Relaxed point defects in NaLuS2 (R-3m)

Each is one defect in a periodic cell, named by the atoms that it adds and removes. Nearby atoms may have rearranged, and its site needn't be the most stable one. Unless it was free, the lattice is the bulk crystal's, which may come from another functional.

P in place of one S atom (Lu12Na12PS23, charge +3), loosely relaxed in r2SCAN:
48
Lattice="-7.7699 2.243 -6.6072 -1.9425 -7.8504 -6.6072 -9.7124 1.1215 6.6072" pbc="T T T"
Lu -9.905 -2.928 -9.983
P -9.125 -5.271 -9.302
S -5.881 -5.672 -8.407
S -7.853 -2.252 -8.407
S -11.725 -2.197 -8.373
Na -15.442 -4.557 -6.669
Na -13.675 -1.169 -6.567
Na -9.747 -1.128 -6.597
Na -5.821 -1.142 -6.613
Na -11.775 -4.38 -6.514
Na -7.67 -4.426 -6.476
S -7.782 -6.747 -4.789
S -9.733 -3.363 -4.783
S -5.814 -3.36 -4.762
S -11.729 -0.04 -4.831
S -3.854 -6.73 -4.71
S -13.68 -3.367 -4.734
S -7.756 0.027 -4.71
S -17.753 -3.524 -4.423
Lu -5.541 0.729 -3.377
Lu -9.89 1.018 -3.446
Lu -13.532 -5.626 -3.291
Lu -9.706 -5.605 -3.279
Lu -5.888 -5.607 -3.28
Lu -11.69 -2.268 -3.278
Lu -7.793 -2.294 -3.28
Lu -3.879 -2.229 -3.301
Lu -13.641 1.108 -3.281
Lu -15.514 -2.228 -3.176
S -11.657 -4.482 -1.779
S -7.802 -4.502 -1.762
S -5.829 -1.203 -1.757
S -13.606 -1.123 -1.775
S -9.694 -1.063 -1.84
S -1.944 -1.125 -1.807
S -15.534 2.241 -1.773
S -11.594 2.226 -1.838
Na -9.734 -3.246 -0.063
Na -11.573 0.044 -0.08
Na -13.612 -3.346 -0.009
Na -3.909 -0.021 0.008
Na -0.06 -0.036 -0.02
Na -7.751 -0.154 0.096
S -11.639 -2.071 1.708
S -13.438 1.052 1.699
S -9.665 1.156 1.803
S -7.814 -2.317 1.869
Lu -9.689 -1.049 3.315

P in place of one S atom (Lu12Na12PS23, atomic moments summing to 0.5 μB), loosely relaxed in r2SCAN:
48
Lattice="-7.7699 2.243 -6.6072 -1.9425 -7.8504 -6.6072 -9.7124 1.1215 6.6072" pbc="T T T"
Lu -9.664 -3.359 -9.983
S -5.813 -5.609 -8.451
P -9.73 -5.619 -8.386
S -11.618 -2.277 -8.444
S -7.753 -2.233 -8.448
Na -15.516 -4.488 -6.641
Na -11.683 -4.507 -6.569
Na -7.752 -4.477 -6.614
Na -9.704 -1.13 -6.625
S -17.443 -3.35 -4.858
S -7.759 -6.731 -4.802
S -3.875 -6.73 -4.816
S -13.599 -3.366 -4.807
S -9.703 -3.368 -4.803
S -5.807 -3.362 -4.798
S -11.675 -0.019 -4.83
S -7.76 -0.007 -4.825
Lu -9.725 1.098 -3.352
Lu -5.799 1.147 -3.38
Lu -13.581 -5.603 -3.312
Lu -9.699 -5.611 -3.315
Lu -5.815 -5.614 -3.326
Lu -15.529 -2.242 -3.317
Lu -11.648 -2.245 -3.327
Lu -7.76 -2.24 -3.327
Lu -3.872 -2.241 -3.315
Lu -13.589 1.118 -3.326
S -11.643 -4.485 -1.829
S -7.753 -4.483 -1.838
S -13.588 -1.122 -1.834
S -9.707 -1.134 -1.844
S -5.832 -1.079 -1.835
S -1.94 -1.123 -1.825
S -15.529 2.241 -1.829
S -11.649 2.238 -1.848
Na -13.591 -3.365 -0.017
Na -9.696 -3.356 -0.029
Na -5.824 -3.366 -0.025
Na -15.529 -0.005 -0.018
Na -11.624 0.007 -0.037
Na -7.797 -0.022 0.031
Na -3.884 0.008 -0.013
S -11.651 -2.225 1.794
S -7.766 -2.248 1.802
S -13.576 1.109 1.794
S -9.71 1.117 1.819
Lu -9.698 -1.118 3.296
Na -9.706 1.119 6.588
